Relaxed surfaces of Fe5B2 (Cmmm)

Miller indices refer to the conventional cell with roughly a = 2.9 Å, b = 16.2 Å, c = 2.9 Å. A slab's termination, or an adsorbate's site, needn't be the most stable one. Unless it was free, the lattice is the bulk crystal's, which may come from another functional.

A (010) slab with N added as an adsorbate (20 B, 50 Fe and 1 N atoms, net moment 122.1 μB), relaxed in r2SCAN with the first 35 atoms held:
71
Lattice="-5.7249 2.8995 0 -2.8625 -5.799 0 0 0 29.0088" pbc="T T F"
Fe -5.725 -2.899 5.963
Fe -2.862 -2.899 5.963
Fe -5.725 0 5.963
Fe -2.862 0 5.963
Fe 0 0 5.963
B -4.294 -4.349 6.403
B -7.156 -1.45 6.403
B -4.294 -1.45 6.403
B -1.431 -1.45 6.403
B -4.294 1.45 6.403
B -7.156 -2.899 7.463
B -4.294 -2.899 7.463
B -1.431 -2.899 7.463
B -4.294 0 7.463
B -1.431 0 7.463
Fe -2.862 -4.349 8.164
Fe -5.725 -1.45 8.164
Fe -2.862 -1.45 8.164
Fe -5.725 1.45 8.164
Fe -2.862 1.45 8.164
Fe -7.156 -2.899 9.66
Fe -4.294 -2.899 9.66
Fe -1.431 -2.899 9.66
Fe -4.294 0 9.66
Fe -1.431 0 9.66
Fe -2.862 -4.349 11.074
Fe -5.725 -1.45 11.074
Fe -2.862 -1.45 11.074
Fe -5.725 1.45 11.074
Fe -2.862 1.45 11.074
Fe -7.156 -2.899 12.488
Fe -4.294 -2.899 12.488
Fe -1.431 -2.899 12.488
Fe -4.294 0 12.488
Fe -1.431 0 12.488
Fe -2.863 -4.35 14.019
Fe -2.863 -1.451 14.018
Fe -5.726 -1.45 14.02
Fe -2.862 1.449 14.02
Fe -5.725 1.45 14.018
B -7.156 -2.9 14.675
B -4.294 -2.9 14.675
B -1.431 -2.899 14.677
B -4.294 -0.001 14.675
B -1.432 -0.002 14.676
B -4.293 -4.348 15.669
B -7.157 -1.452 15.669
B -4.295 -1.45 15.669
B -1.431 -1.45 15.672
B -4.292 1.449 15.668
Fe -5.725 -2.9 16.324
Fe -2.863 -2.899 16.329
Fe -5.726 -0.001 16.33
Fe -2.862 -0.001 16.33
Fe -5.725 2.898 16.329
Fe -4.283 -4.365 17.85
Fe -1.431 -1.451 17.874
Fe -7.167 -1.436 17.851
Fe -4.28 -1.441 17.852
Fe -4.309 1.438 17.852
Fe -5.726 -2.902 19.118
Fe -2.875 -5.79 19.307
Fe -2.851 -2.912 19.307
Fe -5.715 0.006 19.308
Fe -2.873 -0.01 19.307
Fe -1.432 -1.453 20.636
Fe -4.346 -4.26 20.674
Fe -7.104 -1.546 20.675
Fe -4.373 -1.522 20.674
Fe -4.217 1.513 20.671
N -5.726 -2.905 21.124

A (010) slab with O added as an adsorbate (20 B, 50 Fe and 1 O atoms, net moment 122.8 μB), relaxed in r2SCAN with the first 35 atoms held:
71
Lattice="-5.7249 2.8995 0 -2.8625 -5.799 0 0 0 29.0088" pbc="T T F"
Fe -5.725 -2.899 5.963
Fe -2.862 -2.899 5.963
Fe -5.725 0 5.963
Fe -2.862 0 5.963
Fe 0 0 5.963
B -4.294 -4.349 6.403
B -7.156 -1.45 6.403
B -4.294 -1.45 6.403
B -1.431 -1.45 6.403
B -4.294 1.45 6.403
B -7.156 -2.899 7.463
B -4.294 -2.899 7.463
B -1.431 -2.899 7.463
B -4.294 0 7.463
B -1.431 0 7.463
Fe -2.862 -4.349 8.164
Fe -5.725 -1.45 8.164
Fe -2.862 -1.45 8.164
Fe -5.725 1.45 8.164
Fe -2.862 1.45 8.164
Fe -7.156 -2.899 9.66
Fe -4.294 -2.899 9.66
Fe -1.431 -2.899 9.66
Fe -4.294 0 9.66
Fe -1.431 0 9.66
Fe -2.862 -4.349 11.074
Fe -5.725 -1.45 11.074
Fe -2.862 -1.45 11.074
Fe -5.725 1.45 11.074
Fe -2.862 1.45 11.074
Fe -7.156 -2.899 12.488
Fe -4.294 -2.899 12.488
Fe -1.431 -2.899 12.488
Fe -4.294 0 12.488
Fe -1.431 0 12.488
Fe -5.726 -4.347 14.014
Fe -2.863 -4.346 14.016
Fe -5.726 -1.448 14.014
Fe -2.863 -1.448 14.014
Fe -5.726 1.451 14.016
B -7.158 -2.897 14.675
B -4.294 -2.896 14.674
B -1.432 -2.897 14.674
B -4.295 0.001 14.674
B -1.431 0.002 14.675
B -4.297 -4.347 15.665
B -7.155 -1.447 15.666
B -4.295 -1.447 15.668
B -1.434 -1.447 15.666
B -4.293 1.453 15.665
Fe -2.864 -5.796 16.325
Fe -5.725 -2.896 16.328
Fe -2.864 -2.896 16.328
Fe -5.725 0.002 16.327
Fe -2.865 0.003 16.328
Fe -4.302 -4.332 17.849
Fe -4.289 1.442 17.849
Fe -1.444 -1.452 17.85
Fe -7.146 -1.438 17.85
Fe -4.296 -1.445 17.864
Fe -2.864 -5.793 19.153
Fe -5.717 -2.904 19.297
Fe -2.856 -2.886 19.297
Fe -5.736 -0.001 19.297
Fe -2.874 0.017 19.297
Fe -4.296 -1.443 20.619
Fe -4.277 -4.398 20.66
Fe -7.196 -1.475 20.658
Fe -1.396 -1.409 20.658
Fe -4.314 1.514 20.661
O -2.865 -5.789 21.275

A (010) slab (20 B and 50 Fe atoms, net moment 123 μB), relaxed in r2SCAN with the first 35 atoms held:
70
Lattice="-5.7249 2.8995 0 -2.8625 -5.799 0 0 0 29.0088" pbc="T T F"
Fe -5.725 -2.899 5.963
Fe -2.862 -2.899 5.963
Fe -5.725 0 5.963
Fe -2.862 0 5.963
Fe 0 0 5.963
B -4.294 -4.349 6.403
B -7.156 -1.45 6.403
B -4.294 -1.45 6.403
B -1.431 -1.45 6.403
B -4.294 1.45 6.403
B -7.156 -2.899 7.463
B -4.294 -2.899 7.463
B -1.431 -2.899 7.463
B -4.294 0 7.463
B -1.431 0 7.463
Fe -2.862 -4.349 8.164
Fe -5.725 -1.45 8.164
Fe -2.862 -1.45 8.164
Fe -5.725 1.45 8.164
Fe -2.862 1.45 8.164
Fe -7.156 -2.899 9.66
Fe -4.294 -2.899 9.66
Fe -1.431 -2.899 9.66
Fe -4.294 0 9.66
Fe -1.431 0 9.66
Fe -2.862 -4.349 11.074
Fe -5.725 -1.45 11.074
Fe -2.862 -1.45 11.074
Fe -5.725 1.45 11.074
Fe -2.862 1.45 11.074
Fe -7.156 -2.899 12.488
Fe -4.294 -2.899 12.488
Fe -1.431 -2.899 12.488
Fe -4.294 0 12.488
Fe -1.431 0 12.488
Fe -2.862 -4.349 14.015
Fe -5.725 -1.449 14.015
Fe -2.863 -1.449 14.015
Fe -5.725 1.45 14.016
Fe -2.862 1.45 14.015
B -7.156 -2.899 14.675
B -4.294 -2.899 14.675
B -1.431 -2.899 14.675
B -4.294 0 14.675
B -1.431 0 14.675
B -4.294 -4.349 15.669
B -7.156 -1.449 15.669
B -4.294 -1.449 15.669
B -1.431 -1.449 15.669
B -4.294 1.45 15.669
Fe -5.725 -2.899 16.327
Fe -2.863 -2.899 16.327
Fe -5.725 0 16.327
Fe -2.863 0 16.327
Fe 0 0 16.327
Fe -4.294 -4.348 17.856
Fe -7.156 -1.449 17.856
Fe -4.294 -1.449 17.856
Fe -1.432 -1.45 17.856
Fe -4.294 1.45 17.856
Fe -5.724 -2.898 19.287
Fe -2.863 -2.898 19.287
Fe -5.725 0.001 19.287
Fe -2.863 0.001 19.287
Fe -0.001 0.001 19.286
Fe -4.295 -4.35 20.627
Fe -1.43 -1.45 20.627
Fe -7.157 -1.448 20.627
Fe -4.294 -1.448 20.627
Fe -4.293 1.453 20.627
